Relaxed structures from a DFT study of these cases:
- the reaction C5H7O2* + H2O → Hacac + OH* at a full inhibitor layer of acetylacetone (enol) (bound by Hacac → C5H7O2* + ½ H2; 2.7 per nm²) on bare W(110)
- H2O adsorbed on a full inhibitor layer of acetylacetone (enol) (bound by Hacac → C5H7O2* + ½ H2; 2.7 per nm²) on bare W(110)

They can include metastable forms and reference structures, such as a clean host or a free molecule. Learned potentials proposed many of the starting structures, and made any amorphous part.

A slab (C20H30O9W84), relaxed in r2SCAN+rVV10 with the first 42 atoms held:
143
Lattice="12.9382 0 0 -5.9863 11.47 0 0 0 27.5" pbc="T T F"
W 3.862 0.273 6
W 11.586 0.819 6
W 6.373 1.365 6
W 1.159 1.912 6
W 8.883 2.458 6
W 3.669 3.004 6
W -1.545 3.55 6
W 6.179 4.096 6
W 0.965 4.643 6
W 8.69 5.189 6
W 3.476 5.735 6
W -1.738 6.281 6
W 5.986 6.827 6
W 0.772 7.374 6
W 8.497 7.92 6
W 3.283 8.466 6
W -1.931 9.012 6
W 5.793 9.558 6
W 0.579 10.104 6
W -4.635 10.651 6
W 3.09 11.197 6
W 0 0 8.235
W 7.724 0.546 8.235
W 2.51 1.092 8.235
W 10.235 1.639 8.235
W 5.021 2.185 8.235
W -0.193 2.731 8.235
W 7.531 3.277 8.235
W 2.317 3.823 8.235
W 10.042 4.37 8.235
W 4.828 4.916 8.235
W -0.386 5.462 8.235
W 7.338 6.008 8.235
W 2.124 6.554 8.235
W -3.09 7.101 8.235
W 4.635 7.647 8.235
W -0.579 8.193 8.235
W 7.145 8.739 8.235
W 1.931 9.285 8.235
W -3.283 9.832 8.235
W 4.441 10.378 8.235
W -0.772 10.924 8.235
W 8.665 5.193 10.433
W 0.755 7.367 10.431
W 5.785 9.567 10.444
W 3.84 0.28 10.464
W 11.588 0.817 10.468
W 6.369 1.349 10.504
W 1.15 1.892 10.498
W 8.862 2.458 10.468
W 3.656 3.008 10.476
W -1.541 3.531 10.492
W 6.163 4.063 10.483
W 0.946 4.649 10.463
W 3.471 5.714 10.508
W -1.754 6.266 10.452
W 5.981 6.822 10.461
W 8.515 7.929 10.489
W 3.274 8.455 10.468
W -1.92 9 10.451
W 0.595 10.116 10.471
W -4.637 10.635 10.523
W 3.109 11.196 10.461
W 2.532 1.025 12.635
W 7.551 3.253 12.637
W 9.993 4.385 12.632
W -0.393 5.468 12.632
W 7.362 5.964 12.576
W -0.575 8.143 12.563
W 1.859 9.281 12.627
W 4.429 10.302 12.612
W 7.853 0.532 12.685
W 10.223 1.607 12.705
W -0.131 2.786 12.711
W 2.267 3.779 12.698
W 4.927 4.933 12.715
W 2.078 6.581 12.662
W -3.096 7.101 12.678
W 4.697 7.589 12.652
W 7.066 8.697 12.656
W -3.149 9.79 12.727
W -0.79 10.89 12.651
W 5.006 2.102 12.803
W 6.911 11.407 12.814
O 11.988 1.547 14.154
O 4.173 3.696 14.164
O 7.569 1.917 14.272
O -0.496 4.232 14.323
O 4.559 6.349 14.337
O -3.542 8.439 14.317
O 1.566 10.657 14.341
O -3.539 11.184 14.289
C 10.259 3.169 14.606
C -1.871 4.392 14.631
C 2.374 5.255 14.559
C 3.18 6.497 14.645
C 0.166 10.714 14.644
C 5.562 0.585 14.738
C 6.213 1.909 14.692
C 2.879 3.879 14.744
C 8.017 8.474 14.659
C -4.901 11.137 14.718
C 10.701 1.772 14.777
C 7.428 9.798 14.762
O 4.124 10.169 14.872
H 4.045 9.209 14.97
H 3.204 10.504 14.998
H 9.317 3.294 15.137
H 1.439 5.349 15.111
H 4.653 0.578 15.335
H 7.898 6.433 15.327
H 6.51 9.791 15.342
H 0.037 8.697 15.371
H -1.623 6.312 15.567
H 6.316 3.811 15.699
C 7.633 7.438 15.679
C -0.238 9.709 15.689
H 0.906 1.544 15.761
C -2.05 5.33 15.793
H 6.556 7.449 15.85
H -1.319 9.73 15.839
C 6.114 2.761 15.93
C 0.908 0.478 15.972
H 9.831 5.461 16.02
C 3.003 7.227 15.958
H 2.019 7.69 16.033
H 2.99 2.195 16.066
C 2.716 3.249 16.084
H 3.768 7.993 16.106
H 10.871 0.192 16.237
C 10.512 1.211 16.15
H 9.443 1.221 16.379
H 5.138 2.691 16.398
H 1.676 3.334 16.397
H -0.026 0.229 16.466
H 6.865 2.409 16.649
H 8.154 7.616 16.629
H 0.259 9.921 16.646
H 1.728 0.248 16.662
H -1.548 4.926 16.682
H 3.335 3.766 16.827
H 3.124 6.531 16.797
H 11.022 1.838 16.891

A slab (C20H30O9W84), relaxed in r2SCAN+rVV10 with the first 42 atoms held:
143
Lattice="12.9382 0 0 -5.9863 11.47 0 0 0 27.5" pbc="T T F"
W 3.862 0.273 6
W 11.586 0.819 6
W 6.373 1.365 6
W 1.159 1.912 6
W 8.883 2.458 6
W 3.669 3.004 6
W -1.545 3.55 6
W 6.179 4.096 6
W 0.965 4.643 6
W 8.69 5.189 6
W 3.476 5.735 6
W -1.738 6.281 6
W 5.986 6.827 6
W 0.772 7.374 6
W 8.497 7.92 6
W 3.283 8.466 6
W -1.931 9.012 6
W 5.793 9.558 6
W 0.579 10.104 6
W -4.635 10.651 6
W 3.09 11.197 6
W 0 0 8.235
W 7.724 0.546 8.235
W 2.51 1.092 8.235
W 10.235 1.639 8.235
W 5.021 2.185 8.235
W -0.193 2.731 8.235
W 7.531 3.277 8.235
W 2.317 3.823 8.235
W 10.042 4.37 8.235
W 4.828 4.916 8.235
W -0.386 5.462 8.235
W 7.338 6.008 8.235
W 2.124 6.554 8.235
W -3.09 7.101 8.235
W 4.635 7.647 8.235
W -0.579 8.193 8.235
W 7.145 8.739 8.235
W 1.931 9.285 8.235
W -3.283 9.832 8.235
W 4.441 10.378 8.235
W -0.772 10.924 8.235
W 8.665 5.193 10.433
W 0.753 7.369 10.43
W -1.921 8.998 10.448
W 5.785 9.564 10.444
W 3.84 0.28 10.463
W 11.586 0.82 10.481
W 6.369 1.349 10.507
W 1.15 1.895 10.501
W 8.866 2.456 10.471
W 3.655 3.007 10.473
W -1.54 3.53 10.494
W 6.164 4.062 10.485
W 0.944 4.648 10.463
W 3.474 5.718 10.506
W -1.753 6.265 10.451
W 5.981 6.827 10.463
W 8.516 7.928 10.485
W 3.275 8.458 10.464
W 0.595 10.116 10.47
W -4.638 10.636 10.522
W 3.109 11.195 10.462
W 2.535 1.026 12.632
W 7.552 3.254 12.632
W 9.997 4.383 12.63
W -0.391 5.465 12.637
W 7.362 5.966 12.575
W 2.083 6.578 12.64
W -0.578 8.141 12.563
W 7.07 8.697 12.645
W 1.857 9.28 12.625
W 4.425 10.293 12.608
W -0.795 10.887 12.644
W 7.851 0.534 12.685
W 10.224 1.619 12.724
W -0.118 2.786 12.718
W 2.274 3.785 12.703
W 4.928 4.933 12.702
W -3.096 7.099 12.674
W 4.677 7.593 12.682
W -3.153 9.784 12.724
W 4.998 2.098 12.809
W 6.919 11.403 12.821
O 12.022 1.554 14.173
O 4.161 3.709 14.156
O 7.544 1.913 14.267
O -0.483 4.237 14.33
O 4.616 6.349 14.344
O -3.544 8.429 14.315
O 1.545 10.636 14.332
O -3.541 11.168 14.28
C 10.265 3.171 14.579
C -1.861 4.399 14.626
C 2.407 5.314 14.575
C 3.24 6.539 14.618
C 8.012 8.458 14.65
C 0.148 10.694 14.64
C 5.549 0.565 14.742
C 6.19 1.893 14.698
C 2.876 3.925 14.749
C -4.899 11.116 14.725
C 10.742 1.783 14.822
C 7.421 9.78 14.755
H 4.14 11.395 14.806
O 4.142 10.404 14.867
H 3.186 10.233 15.006
H 9.325 3.295 15.113
H 1.478 5.435 15.13
H 4.634 0.555 15.331
H 7.883 6.412 15.308
H 6.494 9.768 15.323
H 0.012 8.671 15.351
H -1.618 6.309 15.58
H 6.291 3.792 15.708
C 7.623 7.418 15.664
C -0.259 9.683 15.677
H 0.906 1.505 15.808
C -2.048 5.326 15.795
C 3.066 7.406 15.838
H 6.547 7.438 15.836
H 3.697 8.293 15.765
H -1.339 9.707 15.829
C 6.089 2.742 15.938
C 0.94 0.435 15.996
H 9.831 5.458 16.015
H 2.027 7.715 15.952
H 2.962 2.228 16.05
C 2.694 3.283 16.08
C 10.682 1.404 16.283
H 5.112 2.671 16.402
H 1.648 3.368 16.376
H 0.037 0.151 16.527
H 10.994 0.384 16.495
H 1.794 0.211 16.647
H 9.649 1.519 16.62
H 8.148 7.588 16.613
H 0.243 9.884 16.634
H 6.837 2.389 16.658
H -1.554 4.916 16.686
H 3.367 6.853 16.737
H 3.303 3.787 16.841
H 11.31 2.086 16.868

A slab (C15H22O7W84), relaxed in r2SCAN+rVV10 with the first 42 atoms held:
128
Lattice="12.9382 0 0 -5.9863 11.47 0 0 0 27.5" pbc="T T F"
W 3.862 0.273 6
W 11.586 0.819 6
W 6.373 1.365 6
W 1.159 1.912 6
W 8.883 2.458 6
W 3.669 3.004 6
W -1.545 3.55 6
W 6.179 4.096 6
W 0.965 4.643 6
W 8.69 5.189 6
W 3.476 5.735 6
W -1.738 6.281 6
W 5.986 6.827 6
W 0.772 7.374 6
W 8.497 7.92 6
W 3.283 8.466 6
W -1.931 9.012 6
W 5.793 9.558 6
W 0.579 10.104 6
W -4.635 10.651 6
W 3.09 11.197 6
W 0 0 8.235
W 7.724 0.546 8.235
W 2.51 1.092 8.235
W 10.235 1.639 8.235
W 5.021 2.185 8.235
W -0.193 2.731 8.235
W 7.531 3.277 8.235
W 2.317 3.823 8.235
W 10.042 4.37 8.235
W 4.828 4.916 8.235
W -0.386 5.462 8.235
W 7.338 6.008 8.235
W 2.124 6.554 8.235
W -3.09 7.101 8.235
W 4.635 7.647 8.235
W -0.579 8.193 8.235
W 7.145 8.739 8.235
W 1.931 9.285 8.235
W -3.283 9.832 8.235
W 4.441 10.378 8.235
W -0.772 10.924 8.235
W 6.362 1.355 10.447
W 8.864 2.471 10.443
W 8.679 5.208 10.423
W 0.765 7.355 10.44
W 3.854 0.261 10.482
W 11.559 0.811 10.505
W 1.148 1.877 10.495
W 3.67 2.997 10.507
W -1.547 3.528 10.506
W 6.175 4.088 10.454
W 0.949 4.639 10.464
W 3.469 5.712 10.512
W -1.742 6.259 10.463
W 5.985 6.834 10.455
W 8.523 7.937 10.488
W 3.279 8.47 10.486
W -1.918 8.99 10.455
W 5.768 9.587 10.455
W 0.579 10.096 10.456
W -4.637 10.638 10.535
W 3.089 11.217 10.47
W 7.517 3.256 12.545
W 7.693 0.561 12.604
W -0.35 5.472 12.637
W 7.388 5.972 12.563
W 4.712 7.61 12.622
W -0.538 8.159 12.576
W 1.892 9.286 12.603
W -0.735 10.913 12.594
W 2.56 1.019 12.708
W 10.077 1.642 12.749
W 5 2.127 12.686
W -0.15 2.751 12.71
W 2.262 3.727 12.7
W 9.985 4.408 12.657
W 4.978 4.939 12.72
W 2.085 6.489 12.736
W -3.081 7.106 12.681
W 7.075 8.689 12.651
W -3.122 9.797 12.734
W 4.368 10.322 12.792
W 6.907 11.396 12.785
O 11.949 1.525 14.148
O 4.52 3.606 14.213
O -0.529 4.21 14.3
O 4.478 6.364 14.275
O -3.534 8.445 14.312
O -3.496 11.182 14.33
C 10.229 3.152 14.627
C -1.895 4.377 14.647
C 2.513 4.993 14.637
C 8.026 8.496 14.649
C 3.186 3.674 14.715
C 3.095 6.359 14.674
C 7.443 9.83 14.738
O 4.132 9.963 14.704
C -4.866 11.158 14.704
C 10.671 1.746 14.779
H 4.676 9.254 15.067
H 9.301 3.286 15.179
H 1.582 4.938 15.201
H 6.545 9.835 15.348
H 7.903 6.472 15.356
H -1.59 6.275 15.605
H 0.93 1.581 15.72
C 7.641 7.483 15.692
C -2.036 5.301 15.824
H 3.096 8.188 15.825
C 0.891 0.517 15.939
H 3.349 1.867 15.876
C 2.866 7.13 15.945
H 6.565 7.497 15.869
C 3.107 2.923 16.009
H 10.684 0.042 16.078
C 10.446 1.101 16.105
H 9.851 5.454 16.067
H 1.814 7.06 16.224
H -0.08 0.298 16.374
H 9.387 1.189 16.351
H 2.121 3.013 16.458
H 8.167 7.679 16.635
H 1.663 0.271 16.675
H 3.838 3.361 16.699
H -1.533 4.874 16.701
H 3.47 6.714 16.762
H 11.026 1.604 16.887

A slab (C15H22O7W84), relaxed in r2SCAN+rVV10 with the first 42 atoms held:
128
Lattice="12.9382 0 0 -5.9863 11.47 0 0 0 27.5" pbc="T T F"
W 3.862 0.273 6
W 11.586 0.819 6
W 6.373 1.366 6
W 1.159 1.912 6
W 8.883 2.458 6
W 3.669 3.004 6
W -1.545 3.55 6
W 6.18 4.096 6
W 0.966 4.643 6
W 8.69 5.189 6
W 3.476 5.735 6
W -1.738 6.281 6
W 5.986 6.827 6
W 0.772 7.374 6
W 8.497 7.92 6
W 3.283 8.466 6
W -1.931 9.012 6
W 5.793 9.558 6
W 0.579 10.104 6
W -4.635 10.651 6
W 3.09 11.197 6
W 0 0 8.235
W 7.724 0.546 8.235
W 2.51 1.092 8.235
W 10.235 1.639 8.235
W 5.021 2.185 8.235
W -0.193 2.731 8.235
W 7.531 3.277 8.235
W 2.317 3.823 8.235
W 10.042 4.37 8.235
W 4.828 4.916 8.235
W -0.386 5.462 8.235
W 7.338 6.008 8.235
W 2.124 6.554 8.235
W -3.09 7.1 8.235
W 4.635 7.647 8.235
W -0.579 8.193 8.235
W 7.145 8.739 8.235
W 1.931 9.285 8.235
W -3.283 9.832 8.235
W 4.442 10.378 8.235
W -0.772 10.924 8.235
W 6.362 1.353 10.449
W 8.873 2.475 10.438
W 8.685 5.203 10.429
W 0.768 7.373 10.442
W 3.85 0.259 10.481
W 11.571 0.821 10.487
W 1.145 1.879 10.504
W 3.666 2.998 10.501
W -1.546 3.528 10.514
W 6.179 4.085 10.452
W 0.948 4.638 10.46
W 3.472 5.711 10.51
W -1.744 6.259 10.467
W 5.983 6.834 10.46
W 8.523 7.934 10.49
W 3.268 8.46 10.489
W -1.921 8.992 10.454
W 5.782 9.58 10.45
W 0.575 10.094 10.454
W -4.639 10.637 10.54
W 3.089 11.196 10.482
W 7.527 3.269 12.547
W 7.674 0.608 12.573
W -0.352 5.495 12.617
W 7.392 5.973 12.565
W -0.53 8.179 12.573
W 4.4 10.346 12.636
W -0.736 10.903 12.6
W 2.548 1.025 12.685
W 4.983 2.115 12.682
W -0.144 2.763 12.735
W 2.261 3.749 12.704
W 9.98 4.399 12.699
W 4.981 4.913 12.704
W 2.101 6.516 12.706
W -3.088 7.103 12.681
W 4.714 7.578 12.662
W 7.057 8.689 12.657
W 1.911 9.263 12.692
W -3.132 9.794 12.742
W 10.082 1.655 12.75
W 6.859 11.406 12.819
O 11.955 1.531 14.173
O 4.466 3.598 14.198
O -0.624 4.218 14.26
O 4.599 6.319 14.302
O -3.534 8.427 14.319
O 3.123 9.859 14.324
O -3.612 11.164 14.284
C 2.529 5.078 14.6
C 10.199 3.084 14.711
C 3.139 3.722 14.711
C -1.984 4.344 14.688
C 3.218 6.399 14.651
C 8.032 8.446 14.671
C -4.967 11.094 14.74
C 10.666 1.694 14.782
C 7.418 9.739 14.82
H 2.833 10.667 14.768
H 9.259 3.189 15.249
H 1.607 5.086 15.183
H 7.925 6.373 15.242
H 6.499 9.693 15.395
H -1.691 6.251 15.624
C 7.646 7.359 15.636
H 0.879 1.508 15.781
H 6.568 7.356 15.803
H 3.501 8.163 15.834
H 4.699 11.303 15.842
H 3.256 1.935 15.891
C -2.087 5.262 15.871
C 3.037 7.181 15.922
C 0.857 0.442 15.992
C 10.412 0.878 16.006
C 3.021 2.994 16.012
H 1.975 7.329 16.127
H 9.347 0.924 16.242
H 9.81 5.376 16.172
H 2.018 3.092 16.422
H -0.085 0.21 16.481
H 8.162 7.497 16.595
H 1.669 0.196 16.685
H 3.73 3.428 16.727
H -1.522 4.858 16.72
H 3.489 6.639 16.761
H 10.963 1.256 16.875
